Relaxed structures: Cs2AuBi

Biaxial strain was applied to Cs2AuBi in the (100) plane. Positive strain is tensile. Indices refer to the conventional cell of the ordered crystal (Cmcm). The atoms and the rest of the lattice relaxed, so that the only stress is the imposed one.

Cs2AuBi (Cmcm), -3% biaxial strain in the (100) plane, relaxed in HSE06 (VASP):
{"group": "Cmcm", "cell": {"a": 12.153, "b": 7.865, "c": 7.269}, "sites": [["Au", "4a", 0, 0, 0], ["Bi", "4c", 0, 0.2597, 0.75], ["Cs", "8g", 0.1658, 0.3106, 0.25]]}

Cs2AuBi (Cmcm), -3% biaxial strain in the (100) plane, relaxed in PBEsol (VASP):
{"group": "Cmcm", "cell": {"a": 11.959, "b": 7.682, "c": 7.068}, "sites": [["Au", "4a", 0, 0, 0], ["Bi", "4c", 0, 0.2693, 0.75], ["Cs", "8g", 0.1668, 0.3045, 0.25]]}

Cs2AuBi (Cmcm), -3% biaxial strain in the (100) plane, relaxed in r2SCAN (VASP):
{"group": "Cmcm", "cell": {"a": 12.14, "b": 7.773, "c": 7.256}, "sites": [["Au", "4a", 0, 0, 0], ["Bi", "4c", 0, 0.2637, 0.75], ["Cs", "8g", 0.1662, 0.3042, 0.25]]}

Cs2AuBi (Cmcm), -1.5% biaxial strain in the (100) plane, relaxed in HSE06 (VASP):
{"group": "Cmcm", "cell": {"a": 12.038, "b": 7.987, "c": 7.382}, "sites": [["Au", "4a", 0, 0, 0], ["Bi", "4c", 0, 0.2537, 0.75], ["Cs", "8g", 0.1655, 0.3127, 0.25]]}

Cs2AuBi (Cmcm), -1.5% biaxial strain in the (100) plane, relaxed in PBEsol (VASP):
{"group": "Cmcm", "cell": {"a": 11.843, "b": 7.801, "c": 7.177}, "sites": [["Au", "4a", 0, 0, 0], ["Bi", "4c", 0, 0.263, 0.75], ["Cs", "8g", 0.166, 0.3067, 0.25]]}

Cs2AuBi (Cmcm), -1.5% biaxial strain in the (100) plane, relaxed in r2SCAN (VASP):
{"group": "Cmcm", "cell": {"a": 12.026, "b": 7.893, "c": 7.368}, "sites": [["Au", "4a", 0, 0, 0], ["Bi", "4c", 0, 0.2575, 0.75], ["Cs", "8g", 0.1654, 0.3062, 0.25]]}

Cs2AuBi (Cmcm), +1.5% biaxial strain in the (100) plane, relaxed in HSE06 (VASP):
{"group": "Cmcm", "cell": {"a": 11.867, "b": 8.23, "c": 7.607}, "sites": [["Au", "4a", 0, 0, 0], ["Bi", "4c", 0, 0.242, 0.75], ["Cs", "8g", 0.1653, 0.3148, 0.25]]}

Cs2AuBi (Cmcm), +1.5% biaxial strain in the (100) plane, relaxed in PBEsol (VASP):
{"group": "Cmcm", "cell": {"a": 11.668, "b": 8.038, "c": 7.396}, "sites": [["Au", "4a", 0, 0, 0], ["Bi", "4c", 0, 0.2509, 0.75], ["Cs", "8g", 0.1649, 0.3094, 0.25]]}

Cs2AuBi (Cmcm), +1.5% biaxial strain in the (100) plane, relaxed in r2SCAN (VASP):
{"group": "Cmcm", "cell": {"a": 11.859, "b": 8.134, "c": 7.592}, "sites": [["Au", "4a", 0, 0, 0], ["Bi", "4c", 0, 0.2457, 0.75], ["Cs", "8g", 0.1644, 0.308, 0.25]]}

Cs2AuBi (Cmcm), +3% biaxial strain in the (100) plane, relaxed in HSE06 (VASP):
{"group": "Cmcm", "cell": {"a": 11.809, "b": 8.352, "c": 7.719}, "sites": [["Au", "4a", 0, 0, 0], ["Bi", "4c", 0, 0.2362, 0.75], ["Cs", "8g", 0.1653, 0.315, 0.25]]}

Cs2AuBi (Cmcm), +3% biaxial strain in the (100) plane, relaxed in PBEsol (VASP):
{"group": "Cmcm", "cell": {"a": 11.609, "b": 8.157, "c": 7.505}, "sites": [["Au", "4a", 0, 0, 0], ["Bi", "4c", 0, 0.245, 0.75], ["Cs", "8g", 0.1646, 0.3092, 0.25]]}

Cs2AuBi (Cmcm), +3% biaxial strain in the (100) plane, relaxed in r2SCAN (VASP):
{"group": "Cmcm", "cell": {"a": 11.799, "b": 8.254, "c": 7.704}, "sites": [["Au", "4a", 0, 0, 0], ["Bi", "4c", 0, 0.2399, 0.75], ["Cs", "8g", 0.1642, 0.308, 0.25]]}

Cs2AuBi (Cmcm), +3% biaxial strain in the (100) plane, other dimensions held, relaxed in HSE06 (VASP):
{"group": "Cmcm", "cell": {"a": 11.945, "b": 8.352, "c": 7.719}, "sites": [["Au", "4a", 0, 0, 0], ["Bi", "4c", 0, 0.2363, 0.75], ["Cs", "8g", 0.1648, 0.3127, 0.25]]}

Cs2AuBi (Cmcm), +3% biaxial strain in the (100) plane, other dimensions held, relaxed in PBEsol (VASP):
{"group": "Cmcm", "cell": {"a": 11.745, "b": 8.157, "c": 7.505}, "sites": [["Au", "4a", 0, 0, 0], ["Bi", "4c", 0, 0.245, 0.75], ["Cs", "8g", 0.1641, 0.3068, 0.25]]}

Cs2AuBi (Cmcm), +3% biaxial strain in the (100) plane, other dimensions held, relaxed in r2SCAN (VASP):
{"group": "Cmcm", "cell": {"a": 11.93, "b": 8.254, "c": 7.704}, "sites": [["Au", "4a", 0, 0, 0], ["Bi", "4c", 0, 0.24, 0.75], ["Cs", "8g", 0.1637, 0.3056, 0.25]]}
